Relaxed structures from a DFT study of an O vacancy near the interface of amorphous Al2O3 on bixbyite In2O3(001)

They can include metastable forms and reference structures, such as a clean host or a free molecule. Learned potentials proposed many of the starting structures, and made any amorphous part.

A periodic cell (Al88In96O275, charge +1, net moment 1 μB), relaxed in HSE06:
459
Lattice="10.1571 10.1571 0 -10.1571 10.1571 0 0 0 26.5713" pbc="T T T"
O -0.573 3.226 -0.003
O -3.711 3.998 0.169
O -3.706 14.151 0.181
O 1.949 4.504 0.258
O 1.95 14.653 0.266
O -6.285 9.488 0.366
O 3.871 9.49 0.36
In -7.478 7.783 0.956
In 2.68 7.782 0.954
In -2.289 2.694 1.123
In 0.088 4.955 1.084
In -2.542 7.762 1.149
In 0.213 9.844 1.078
In -2.283 12.847 1.125
In 0.086 15.11 1.088
In 0.211 19.999 1.081
In 2.71 2.799 1.242
In 7.612 7.762 1.151
In 2.712 12.949 1.246
In -4.8 5.439 1.27
In 5.354 5.437 1.272
In -4.866 10.734 1.254
In 5.29 10.734 1.251
O -0.847 1.247 2.105
O 1.193 6.435 2.147
O -3.842 9.097 2.133
O 6.312 9.099 2.134
O -0.844 11.403 2.105
O 1.195 16.591 2.144
O -5.969 14.209 2.244
O 4.192 14.207 2.242
O -6.149 6.798 2.332
O 4.005 6.8 2.333
O -8.444 9.173 2.418
O 1.714 9.174 2.416
O -1.418 4.139 2.483
O -3.36 6.35 2.527
O -1.082 8.67 2.476
O -1.416 14.294 2.484
O -3.363 16.508 2.529
O -1.083 18.828 2.477
O -6.497 11.506 2.553
O 3.663 11.503 2.554
O -3.661 11.89 2.633
O 6.495 11.893 2.631
O 1.369 3.638 2.683
O 1.372 13.792 2.688
In 2.647 5.251 3.319
In -2.334 10.286 3.328
In 7.823 10.289 3.327
In 2.651 15.408 3.317
In 0.482 17.923 3.648
In -0.183 2.681 3.683
In -4.638 7.771 3.666
In 0.479 7.765 3.65
In 5.518 7.773 3.668
In -0.18 12.838 3.685
In -5.247 12.842 3.764
In 4.914 12.844 3.764
In -7.499 10.321 3.991
In 2.662 10.319 3.992
In -2.366 5.23 4.06
In -2.366 15.39 4.059
O 1.343 1.71 4.839
O -1.051 6.814 4.809
O -6.154 8.733 4.756
O 4.005 8.735 4.762
O 1.346 11.862 4.838
O -3.721 13.849 4.822
O 6.439 13.846 4.828
O -1.051 16.973 4.801
O 3.651 4.145 4.913
O 1.725 6.364 4.889
O -3.37 9.197 4.854
O 6.787 9.2 4.853
O -1.414 11.437 4.868
O 8.742 11.439 4.87
O 3.656 14.302 4.912
O 1.729 16.525 4.879
O -3.839 6.445 5.233
O 6.317 6.448 5.234
O -8.907 9.121 5.208
O 1.25 9.117 5.207
O -0.955 4.042 5.261
O -6.067 11.5 5.277
O 4.095 11.5 5.279
O -0.957 14.2 5.258
In 0.151 0.506 6.222
In -2.383 2.704 6.227
In 2.679 2.712 6.225
In 0.153 5.595 6.222
In -7.49 7.789 6.213
In -2.408 7.785 6.204
In 2.668 7.788 6.212
In 7.755 7.791 6.201
In -4.941 9.97 6.198
In 5.226 9.977 6.204
In 0.15 10.659 6.217
In -2.387 12.865 6.218
In 2.684 12.87 6.222
In -4.943 15.067 6.231
In 5.216 15.066 6.236
In 0.154 15.757 6.215
O 1.262 4.062 7.212
O -6.063 6.449 7.196
O 4.09 6.446 7.196
O -0.977 9.127 7.175
O -3.83 11.53 7.167
O 6.337 11.527 7.182
O 1.268 14.22 7.192
O -0.979 19.29 7.174
O -6.521 9.213 7.547
O -1.428 16.534 7.547
O -1.045 1.738 7.641
O -3.366 4.131 7.557
O -1.427 6.37 7.559
O -3.758 8.758 7.612
O 6.407 8.764 7.614
O 3.634 9.211 7.552
O 1.707 11.449 7.589
O -8.448 11.454 7.59
O -1.05 11.893 7.632
O -3.369 14.289 7.552
O 1.331 16.986 7.643
O 1.338 6.839 7.665
O -6.139 13.831 7.67
O 4.02 13.831 7.674
In 2.678 5.242 8.423
In -2.43 10.34 8.365
In 7.752 10.336 8.396
In 2.68 15.417 8.421
In -5.3 7.803 8.747
In 4.871 7.798 8.728
In 0.485 12.891 8.736
In 0.49 2.714 8.765
In -0.218 7.785 8.753
In -4.594 12.871 8.762
In 5.566 12.871 8.767
In -0.211 17.959 8.752
In -2.395 5.248 9.087
In -7.484 10.336 9.106
In 2.676 10.341 9.106
In -2.396 15.421 9.074
O -3.745 6.829 9.834
O 6.406 6.835 9.834
O -1.049 3.677 9.873
O -1.479 9.214 9.894
O 8.717 9.228 9.927
O -3.366 11.459 9.926
O 6.781 11.452 9.936
O -6.144 11.902 9.931
O 4.006 11.895 9.935
O -1.05 13.843 9.86
O 1.322 18.934 9.888
O 1.702 4.152 9.991
O 3.643 6.376 9.952
O 1.299 8.783 9.988
O 1.699 14.304 9.96
O 3.628 16.556 9.96
O -3.799 4.075 10.3
O -0.96 6.447 10.337
O -6.073 9.163 10.317
O 4.07 9.153 10.312
O 1.234 11.538 10.342
O -3.8 14.239 10.288
O -0.978 16.613 10.319
O 1.248 1.383 10.363
In 2.708 7.77 11.25
In -0.015 10.079 11.181
In -2.392 2.72 11.276
In 2.677 2.702 11.345
In 0.13 4.89 11.304
In -4.923 5.616 11.269
In 5.255 5.609 11.28
In -7.483 7.836 11.299
In -2.437 7.787 11.271
In 7.715 7.811 11.268
In -4.96 10.697 11.308
In 5.193 10.694 11.309
In -2.4 12.907 11.267
In 2.664 12.879 11.319
In 0.129 15.07 11.28
In 0.111 20.167 11.297
O -3.835 9.155 12.21
O 6.275 9.151 12.225
O -6.03 14.217 12.178
O 4.128 14.202 12.172
O 1.225 16.609 12.345
O -1.003 1.38 12.37
O 1.243 6.498 12.401
O -1.012 11.56 12.361
O -1.415 4.127 12.63
O -3.366 6.376 12.607
O -0.97 8.79 12.58
O -3.749 11.98 12.62
O 6.386 11.978 12.631
O -1.429 14.315 12.625
O -3.382 16.553 12.603
O -1.077 18.945 12.629
O -6.131 6.882 12.676
O 4.004 6.885 12.693
O -8.49 9.201 12.661
O 1.338 13.849 12.707
O 1.346 3.693 12.754
O -6.547 11.469 12.835
O 3.552 11.457 12.82
In 2.743 5.281 13.42
In -2.483 10.314 13.417
In 7.658 10.287 13.43
In 2.721 15.449 13.384
In 0.29 7.667 13.848
In -5.242 12.877 13.843
In 0.376 17.92 13.791
In -0.165 2.708 13.897
In -4.64 7.742 13.926
In 5.49 7.768 13.935
In 4.899 12.908 13.854
In -0.188 12.975 13.891
In -2.339 5.264 14.144
In -2.31 15.505 14.147
In -7.595 10.212 14.279
In 2.558 10.378 14.339
O 3.798 4.193 14.813
O -3.142 8.95 14.841
O 3.755 14.376 14.811
O -1.29 6.918 14.891
O 6.944 8.971 14.893
O -1.269 17.179 14.856
O -5.979 9.047 14.973
O 4.121 9.084 14.957
O 0.915 9.245 14.981
O 1.042 1.383 15.071
O -3.477 3.574 15.09
O 1.044 11.778 15.104
O -3.45 13.737 15.081
O 6.071 6.141 15.249
O -1.512 11.333 15.175
O 8.651 11.266 15.195
O -4.37 11.397 15.203
O 5.765 11.417 15.208
O 2.143 16.459 15.247
O -0.863 4.087 15.323
O -4.075 6.137 15.263
O -0.824 14.391 15.32
O 2.201 6.271 15.357
O 1.099 19.048 15.445
Al -2.937 12.175 15.792
Al 7.233 12.156 15.782
Al -2.156 8.072 15.939
Al 7.979 8.09 15.956
Al -0.072 10.441 15.999
Al -0.031 0.163 16.093
Al -5.382 10.283 16.09
Al 4.763 10.289 16.087
O 3.303 11.317 16.242
Al -4.131 4.741 16.287
Al 3.08 4.801 16.315
O -6.832 11.283 16.254
Al -4.126 14.896 16.261
Al 3.045 15.116 16.287
O 1.574 3.809 16.395
O 1.586 14.088 16.487
Al 1.906 2.045 16.733
Al -0.005 4.647 16.726
Al 1.892 12.298 16.727
Al 0.031 14.964 16.73
Al 1.667 17.478 16.665
O -0.948 9.046 16.835
Al 1.718 6.964 16.914
O -1.034 19.221 16.927
O -5.506 14.195 17.125
O 4.614 14.256 17.124
O 0.082 6.366 17.204
O 0.1 16.689 17.2
O -2.679 4.853 17.404
O -3.048 7.609 17.365
O 7.051 7.597 17.364
O -2.708 15.032 17.404
O 0.626 1.055 17.537
O 0.628 11.224 17.499
O 7.271 12.204 17.548
O -4.566 9.882 17.575
O 5.546 9.881 17.585
O -2.861 12.214 17.558
O 2.864 16.315 17.635
O 2.869 5.908 17.763
O 1.476 8.396 17.943
O 1.46 18.666 18.036
O -0.405 3.86 18.337
Al -0.31 8.184 18.33
O -0.416 14.103 18.313
Al -2.177 3.428 18.438
Al -2.53 6.31 18.399
Al -2.169 13.625 18.419
Al -2.573 16.477 18.413
Al -0.297 18.29 18.361
O 2.457 2.769 18.464
O 2.44 12.912 18.474
Al -4.286 8.283 18.581
Al 5.842 8.284 18.578
Al -5.979 13.337 18.588
Al 4.158 13.355 18.565
Al -3.648 10.962 18.722
Al 6.485 10.961 18.717
O 4.124 7.948 18.936
O -5.996 8.001 18.99
Al 0.773 10.894 19.246
Al 2.585 8.677 19.319
Al -9.4 10.839 19.28
Al 1.086 13.766 19.335
Al 1.108 3.562 19.379
O -3.927 6.579 19.379
O 6.196 6.575 19.406
O -1.231 6.98 19.438
Al -7.544 8.713 19.353
O -5.148 11.941 19.387
O 4.988 11.955 19.369
Al 3.352 16.374 19.399
Al 3.417 6.189 19.477
O -1.263 17.109 19.453
O -3.313 9.398 19.586
O 6.795 9.402 19.602
O -0.397 9.556 19.563
O -0.43 19.685 19.61
O -3.243 3.899 19.725
O 4.312 4.528 19.701
O 2.451 10.384 19.729
O -3.223 14.048 19.736
O 4.28 14.716 19.661
O -7.696 10.417 19.771
O -2.437 11.594 20.043
O 7.704 11.601 20.02
O 0.317 2.167 20.189
O 0.301 12.363 20.15
O 1.869 15.061 20.216
O 1.894 4.834 20.307
O 2.11 7.296 20.288
O 2.131 17.491 20.316
Al -4.206 5.318 20.595
Al -4.193 15.45 20.614
Al -1.902 9.836 20.651
Al 8.228 9.833 20.656
Al -6.218 11.155 20.793
Al 3.936 11.165 20.77
Al -3.653 12.711 20.937
Al 6.5 12.723 20.926
O -5.848 6.264 21.209
O 4.297 6.271 21.22
Al -1.573 6.79 21.25
Al -1.581 16.942 21.261
Al 3.712 14.393 21.42
Al 3.704 4.209 21.453
O -7.045 12.616 21.537
O 3.106 12.63 21.502
Al -0.871 2.263 21.585
Al -0.879 12.424 21.56
Al 1.675 16.321 21.638
O -2.832 5.681 21.72
Al 1.676 6.15 21.653
O -4.612 11.378 21.747
O 5.541 11.386 21.735
O -2.831 15.827 21.738
O -2.242 8.378 21.793
O 7.896 8.371 21.797
O -6.412 9.501 21.787
O 3.74 9.504 21.774
O -4.69 14.098 21.817
O 5.463 14.105 21.794
O -0.093 6.115 21.999
O -0.951 10.69 21.998
O 9.171 10.69 22.02
O -0.092 16.28 22.002
O -2.382 2.949 22.104
O -2.385 13.092 22.122
Al -6.159 7.718 22.193
Al 3.997 7.727 22.211
O 0.164 3.393 22.513
O 0.156 13.554 22.489
O 2.525 4.664 22.73
O 2.497 14.831 22.657
Al 1.836 2.85 22.836
Al 1.833 13.024 22.807
O 2.408 7.349 22.861
O 1.505 11.143 22.95
O 2.417 17.502 22.871
O -8.661 11.127 22.957
Al -3.205 4.242 23.088
Al -3.201 14.388 23.104
Al -7.214 10.156 23.217
Al 2.948 10.172 23.206
Al -3.203 8.309 23.338
Al 6.95 8.309 23.346
Al 0.008 0.08 23.409
Al -0.186 4.962 23.405
Al 0.02 10.246 23.405
Al -0.178 15.117 23.401
O -4.921 7.742 23.481
O 5.234 7.74 23.49
Al -4.42 11.352 23.494
Al 5.74 11.358 23.482
O 0.131 8.586 23.962
O -3.242 10.033 23.983
O 6.908 10.034 23.984
O 0.127 18.737 23.965
O -6.041 11.083 24.136
O 4.121 11.092 24.128
O -1.714 4.694 24.166
O -4.017 5.402 24.172
O -3.983 12.891 24.186
O 6.174 12.899 24.171
O -1.705 14.85 24.171
O -4.013 15.552 24.183
O -2.191 7.408 24.438
O -2.193 17.565 24.443
Al 1.774 7.711 24.546
Al 1.773 17.862 24.548
O 1.659 3.145 24.61
O 0.874 5.878 24.556
O 1.652 13.326 24.587
O 0.881 16.034 24.558
O -7.646 9.353 24.669
O 2.517 9.359 24.654
O -0.661 1.061 24.787
O -0.657 11.225 24.778
Al -5.316 6.358 24.896
Al 4.844 6.351 24.907
Al 2.337 4.864 25.145
Al -2.65 5.837 25.246
Al 2.332 15.029 25.165
Al -2.644 15.992 25.25
O 4.12 4.591 25.313
O 4.112 14.748 25.285
Al -0.689 7.797 25.403
Al -2.219 10.518 25.381
Al 7.932 10.517 25.383
Al -0.692 17.954 25.409
O 3.152 6.819 25.456
O 3.15 16.974 25.469
Al 0.471 2.256 25.589
Al 0.476 12.425 25.577
Al -4.884 13.429 25.596
Al 5.269 13.433 25.582
Al -6.926 10.638 25.764
Al 3.234 10.641 25.756
O -4.12 6.724 26.293
O 6.039 6.725 26.299
O 0.897 8.088 26.33
O -1.525 9.165 26.321
O 8.624 9.163 26.324
O 0.891 18.243 26.337
O -5.938 12.168 26.445
O 4.219 12.171 26.439
O -1.355 6.361 26.541
O -8.566 11.333 26.544
O -3.202 11.323 26.532
O 1.595 11.34 26.53
O 6.949 11.328 26.53
O -1.354 16.516 26.545
O -0.568 13.383 26.569

A periodic cell (Al88In96O275), relaxed in HSE06:
459
Lattice="10.1571 10.1571 0 -10.1571 10.1571 0 0 0 26.5713" pbc="T T T"
O -0.576 13.383 -0.002
O -3.714 3.995 0.173
O -3.72 14.15 0.177
O 1.942 4.493 0.255
O 1.944 14.653 0.259
O -6.288 9.493 0.365
O 3.869 9.49 0.363
In -7.478 7.782 0.953
In 2.678 7.782 0.952
In -2.288 2.693 1.124
In 0.085 4.955 1.084
In -2.548 7.76 1.148
In 0.21 9.838 1.078
In -2.29 12.849 1.123
In 0.085 15.111 1.085
In 0.212 19.999 1.078
In 2.71 2.796 1.244
In 7.612 7.764 1.15
In 2.711 12.952 1.243
In -4.803 5.441 1.27
In 5.356 5.441 1.275
In -4.869 10.736 1.254
In 5.29 10.735 1.251
O -0.843 1.247 2.106
O 1.195 6.432 2.148
O -3.843 9.099 2.137
O 6.314 9.1 2.135
O -0.846 11.402 2.105
O 1.194 16.592 2.144
O -5.968 14.21 2.246
O 4.191 14.209 2.241
O -6.149 6.801 2.334
O 4.007 6.801 2.334
O -8.442 9.176 2.419
O 1.714 9.174 2.419
O -1.415 4.138 2.486
O -3.36 6.349 2.529
O -1.082 8.667 2.478
O -1.418 14.295 2.485
O -3.36 16.508 2.531
O -1.081 18.828 2.478
O -6.494 11.508 2.558
O 3.664 11.506 2.556
O -3.661 11.893 2.635
O 6.498 11.892 2.633
O 1.374 3.638 2.687
O 1.372 13.794 2.685
In 2.652 5.252 3.324
In -2.331 10.288 3.33
In 7.827 10.29 3.331
In 2.652 15.409 3.318
In -0.175 2.681 3.688
In -4.632 7.773 3.673
In 0.486 7.767 3.653
In 5.524 7.774 3.673
In -0.178 12.838 3.686
In 0.486 17.925 3.652
In -5.241 12.848 3.77
In 4.918 12.848 3.766
In -7.49 10.323 3.998
In 2.667 10.321 3.996
In -2.357 5.235 4.064
In -2.36 15.391 4.065
O 1.355 1.714 4.845
O -1.042 6.818 4.813
O -6.144 8.739 4.762
O 4.011 8.736 4.763
O 1.354 11.867 4.839
O -3.712 13.849 4.831
O 6.448 13.85 4.826
O -1.045 16.975 4.806
O 3.663 4.15 4.92
O 1.735 6.369 4.89
O -3.36 9.199 4.86
O 6.794 9.199 4.857
O -1.408 11.439 4.871
O 8.752 11.44 4.87
O 3.663 14.306 4.91
O 1.735 16.529 4.881
O 6.324 6.449 5.239
O -3.826 6.451 5.237
O -8.897 9.123 5.211
O 1.257 9.12 5.211
O -0.943 4.047 5.263
O -6.054 11.504 5.284
O 4.103 11.502 5.281
O -0.947 14.202 5.261
In 0.163 0.508 6.229
In -2.371 2.708 6.229
In 2.694 2.72 6.237
In 0.167 5.599 6.232
In -7.478 7.792 6.219
In -2.392 7.792 6.216
In 2.68 7.79 6.221
In 7.761 7.792 6.214
In -4.922 9.98 6.211
In 5.236 9.98 6.211
In 0.161 10.665 6.225
In -2.375 12.866 6.231
In 2.693 12.875 6.228
In -4.931 15.07 6.248
In 5.226 15.072 6.237
In 0.163 15.758 6.224
O 1.282 4.071 7.219
O -6.05 6.457 7.196
O 4.103 6.452 7.214
O -0.962 9.134 7.191
O -3.811 11.532 7.184
O 6.354 11.531 7.177
O 1.278 14.222 7.203
O -0.967 19.29 7.177
O -6.503 9.217 7.55
O 3.645 9.216 7.547
O -1.027 1.741 7.64
O -3.347 4.142 7.552
O -1.408 6.38 7.562
O -3.736 8.768 7.624
O 6.415 8.768 7.622
O -8.429 11.455 7.591
O 1.72 11.453 7.586
O -1.033 11.897 7.638
O -3.351 14.295 7.561
O -1.416 16.534 7.556
O 1.343 16.987 7.645
O 1.35 6.842 7.665
O -6.122 13.84 7.685
O 4.035 13.844 7.666
In -2.399 10.341 8.399
In 7.766 10.337 8.401
In 2.692 15.42 8.431
In 2.697 5.265 8.454
In 0.512 2.717 8.767
In -5.28 7.809 8.754
In -0.19 7.799 8.772
In 4.873 7.81 8.756
In -4.573 12.878 8.781
In 0.503 12.885 8.756
In 5.587 12.883 8.764
In -0.2 17.954 8.766
In -2.377 5.262 9.09
In -7.464 10.337 9.113
In 2.696 10.348 9.106
In -2.378 15.42 9.095
O -3.72 6.846 9.838
O 6.422 6.839 9.836
O -1.025 3.687 9.866
O -1.426 9.23 9.937
O 8.733 9.225 9.931
O -3.345 11.463 9.94
O 6.809 11.467 9.929
O -6.122 11.899 9.936
O 4.03 11.911 9.897
O -1.033 13.835 9.871
O 1.341 18.933 9.887
O 1.726 4.144 9.99
O 3.636 6.422 9.993
O 1.335 8.787 9.969
O 1.715 14.306 9.975
O 3.648 16.564 9.956
O -3.774 4.086 10.293
O -0.943 6.452 10.334
O -6.051 9.168 10.323
O 4.102 9.18 10.307
O 1.263 11.539 10.347
O -3.778 14.241 10.304
O -0.957 16.604 10.332
O 1.268 1.379 10.359
In -2.362 2.733 11.276
In 0.155 4.894 11.301
In -4.896 5.628 11.272
In 5.268 5.625 11.29
In -7.465 7.837 11.3
In -2.397 7.797 11.29
In 7.73 7.808 11.286
In 2.726 7.867 11.346
In 0.087 10.046 11.264
In -4.935 10.701 11.325
In 5.22 10.724 11.307
In -7.459 12.85 11.35
In -2.367 12.899 11.292
In 2.703 12.876 11.321
In 0.144 15.046 11.312
In 0.128 20.169 11.303
O -3.801 9.16 12.216
O 6.29 9.161 12.222
O -6.008 14.212 12.169
O 4.145 14.226 12.155
O 1.248 16.596 12.344
O -0.972 1.387 12.372
O 1.257 6.476 12.362
O -0.975 11.536 12.379
O -1.393 4.139 12.628
O -3.342 6.383 12.6
O -0.927 8.77 12.645
O -3.725 11.98 12.634
O 6.435 11.999 12.627
O -1.382 14.277 12.646
O -3.35 16.539 12.603
O -1.055 18.946 12.631
O 1.363 3.674 12.744
O -6.113 6.896 12.675
O 4.046 6.89 12.72
O -8.47 9.201 12.655
O 1.368 13.811 12.742
O -6.52 11.473 12.844
O 3.645 11.481 12.761
In 2.759 5.268 13.383
In -2.453 10.308 13.44
In 7.671 10.304 13.428
In 2.75 15.445 13.379
In 0.393 17.911 13.787
In -0.156 2.73 13.91
In 0.344 7.603 13.881
In -4.623 7.751 13.927
In 2.469 9.97 13.861
In -5.223 12.884 13.869
In 4.901 12.878 13.857
In 5.504 7.791 13.964
In -0.089 12.858 13.95
In -2.329 5.268 14.149
In -2.286 15.461 14.142
In -7.586 10.217 14.279
O 3.822 4.233 14.814
O 3.799 14.386 14.797
O -1.235 17.127 14.848
O -1.305 6.934 14.888
O 7.001 8.944 14.86
O -3.142 8.958 14.86
O -5.962 9.069 14.963
O 4.086 9.172 14.975
O 1.06 1.401 15.067
O -3.458 3.568 15.099
O 1.204 11.466 15.061
O -3.442 13.736 15.083
O -4.074 6.137 15.236
O 2.113 6.247 15.24
O 6.095 6.151 15.243
O -1.417 11.301 15.188
O 8.67 11.281 15.197
O -4.307 11.399 15.209
O 5.792 11.385 15.17
O 2.147 16.438 15.247
O -0.817 4.152 15.316
O -0.826 14.279 15.337
O 1.091 8.807 15.416
O 1.106 19.056 15.426
Al 7.231 12.143 15.784
Al -2.857 12.176 15.786
Al 8.007 8.056 15.938
Al -2.162 8.072 15.961
Al -0.019 0.165 16.081
Al -5.355 10.303 16.078
Al 0.056 10.29 16.069
Al 4.698 10.389 16.12
O -6.8 11.324 16.228
Al -4.147 4.747 16.265
Al 3.047 4.9 16.285
Al -4.142 14.902 16.25
Al 3.044 15.072 16.279
O 1.592 3.846 16.415
O 1.584 14.009 16.397
O 3.531 11.589 16.618
Al 1.921 2.071 16.718
Al 0.041 4.748 16.715
Al 1.666 7.268 16.673
Al 1.937 12.245 16.747
Al 0.042 14.909 16.72
Al 1.654 17.428 16.674
O -1.003 9.053 16.904
O -1.017 19.209 16.907
O -5.532 14.242 17.12
O 4.606 14.302 17.123
O 0.105 6.478 17.188
O 0.084 16.645 17.181
O -2.7 4.873 17.388
O -3.099 7.6 17.359
O 7.074 7.592 17.351
O -2.712 15.026 17.391
O 0.646 1.054 17.52
O 0.651 11.209 17.512
O 2.854 6.109 17.626
O -4.584 9.89 17.581
O 5.582 9.874 17.552
O -2.842 12.208 17.555
O 7.282 12.208 17.55
O 2.808 16.258 17.644
O 1.46 8.482 18.015
O 1.449 18.634 18.024
O -0.405 3.913 18.305
O -0.42 14.101 18.324
Al -2.174 3.461 18.403
Al -2.566 6.314 18.4
Al -0.296 8.143 18.36
Al -2.176 13.628 18.413
Al -2.569 16.47 18.4
Al -0.308 18.29 18.354
O 2.452 2.76 18.46
O 2.368 12.963 18.516
Al 4.112 13.277 18.482
Al -4.311 8.284 18.578
Al 5.849 8.293 18.553
Al -5.989 13.351 18.562
Al -3.649 10.962 18.717
Al 6.487 10.955 18.706
O -6.02 7.974 18.961
O 4.136 7.989 18.966
Al 1.09 3.572 19.342
Al -7.559 8.691 19.343
Al 2.593 8.709 19.346
Al -9.398 10.845 19.263
Al 0.761 10.879 19.263
Al 3.365 6.221 19.388
O -3.949 6.578 19.394
O 6.199 6.583 19.387
O -1.258 6.956 19.444
O -5.152 11.961 19.379
O 4.999 11.95 19.385
Al 1.05 13.765 19.383
Al 3.338 16.332 19.393
O -1.261 17.104 19.45
O -3.34 9.395 19.593
O 6.808 9.396 19.588
O -0.417 9.545 19.597
O 4.261 14.662 19.632
O -0.428 19.688 19.596
O -3.221 3.896 19.72
O 4.28 4.561 19.655
O -3.237 14.055 19.724
O -7.7 10.402 19.758
O 2.448 10.413 19.768
O 7.706 11.588 20.037
O -2.458 11.589 20.05
O 0.297 2.176 20.155
O 1.87 4.867 20.24
O 0.264 12.349 20.169
O 2.112 7.315 20.296
O 1.86 15.047 20.268
O 2.12 17.478 20.317
Al -4.227 5.287 20.575
Al 8.227 9.829 20.647
Al -4.221 15.468 20.593
Al -1.921 9.828 20.653
Al -6.233 11.163 20.774
Al 3.927 11.166 20.775
Al -3.679 12.718 20.919
Al 6.475 12.712 20.907
O -5.877 6.238 21.191
O 4.285 6.262 21.209
Al -1.6 6.774 21.248
Al -1.594 16.939 21.255
Al 3.682 4.238 21.41
Al 3.679 14.375 21.393
Al -0.907 2.256 21.545
O -7.064 12.63 21.503
O 3.089 12.616 21.522
Al 1.662 6.156 21.628
Al -0.907 12.414 21.571
Al 1.667 16.318 21.649
O -2.859 5.666 21.723
O -4.635 11.384 21.741
O 5.528 11.375 21.74
O -2.852 15.831 21.73
O -2.262 8.365 21.794
O 7.891 8.37 21.795
O -6.418 9.492 21.779
O 3.732 9.495 21.782
O -4.716 14.104 21.789
O 5.441 14.091 21.78
O -0.107 6.113 21.991
O -0.988 10.685 22.022
O 9.176 10.685 22.009
O -0.106 16.277 22.005
O -2.409 2.935 22.102
O -2.41 13.099 22.113
Al -6.17 7.704 22.173
Al 3.984 7.717 22.194
O 0.139 3.381 22.484
O 0.14 13.543 22.501
O 2.483 4.669 22.677
O 2.495 14.819 22.686
Al 1.817 2.853 22.802
Al 1.821 13.015 22.816
O 2.399 7.342 22.862
O -8.658 11.126 22.949
O 2.411 17.498 22.873
O 1.489 11.131 22.961
Al -3.22 4.239 23.073
Al -3.22 14.4 23.085
Al -7.214 10.15 23.209
Al 2.938 10.162 23.209
Al -3.218 8.302 23.335
Al 6.939 8.308 23.339
Al 0.008 0.084 23.399
Al -0.189 4.95 23.389
Al 0.005 10.239 23.409
Al -0.191 15.113 23.4
O -4.934 7.727 23.468
O 5.222 7.735 23.484
Al -4.429 11.355 23.483
Al 5.729 11.356 23.481
O 0.121 8.58 23.967
O -3.26 10.028 23.984
O 6.9 10.032 23.985
O 0.124 18.74 23.964
O -6.046 11.081 24.133
O 4.111 11.083 24.134
O -1.719 4.691 24.155
O -4.025 5.389 24.177
O -3.997 12.894 24.177
O 6.164 12.893 24.175
O -1.721 14.852 24.164
O -4.026 15.552 24.181
O -2.204 7.406 24.439
O -2.203 17.568 24.441
Al 1.765 7.705 24.541
Al 1.769 17.863 24.548
O 1.639 3.157 24.584
O 0.864 5.874 24.555
O 1.642 13.311 24.596
O 0.869 16.031 24.559
O -7.65 9.354 24.667
O 2.507 9.352 24.661
O -0.664 1.061 24.782
O -0.669 11.215 24.79
Al -5.324 6.352 24.893
Al 4.831 6.356 24.898
Al 2.319 4.862 25.145
Al 2.323 15.017 25.148
Al -2.653 5.828 25.238
Al -2.655 15.994 25.243
O 4.101 4.59 25.288
O 4.105 14.747 25.295
Al -0.699 7.79 25.403
Al -2.233 10.51 25.381
Al 7.928 10.516 25.378
Al -0.697 17.955 25.403
O 3.141 6.82 25.465
O 3.146 16.978 25.469
Al 0.467 2.261 25.578
Al 0.466 12.415 25.583
Al -4.897 13.436 25.584
Al 5.265 13.434 25.582
Al -6.929 10.639 25.757
Al 3.229 10.637 25.756
O -4.127 6.723 26.292
O 6.029 6.724 26.296
O 0.884 8.085 26.339
O -1.539 9.157 26.322
O 8.622 9.164 26.322
O 0.886 18.244 26.337
O -5.944 12.172 26.442
O 4.216 12.17 26.441
O -1.362 6.354 26.54
O -8.568 11.339 26.535
O -3.208 11.322 26.535
O 1.589 11.335 26.537
O 6.952 11.324 26.534
O -1.362 16.516 26.542
O -0.575 3.226 26.567
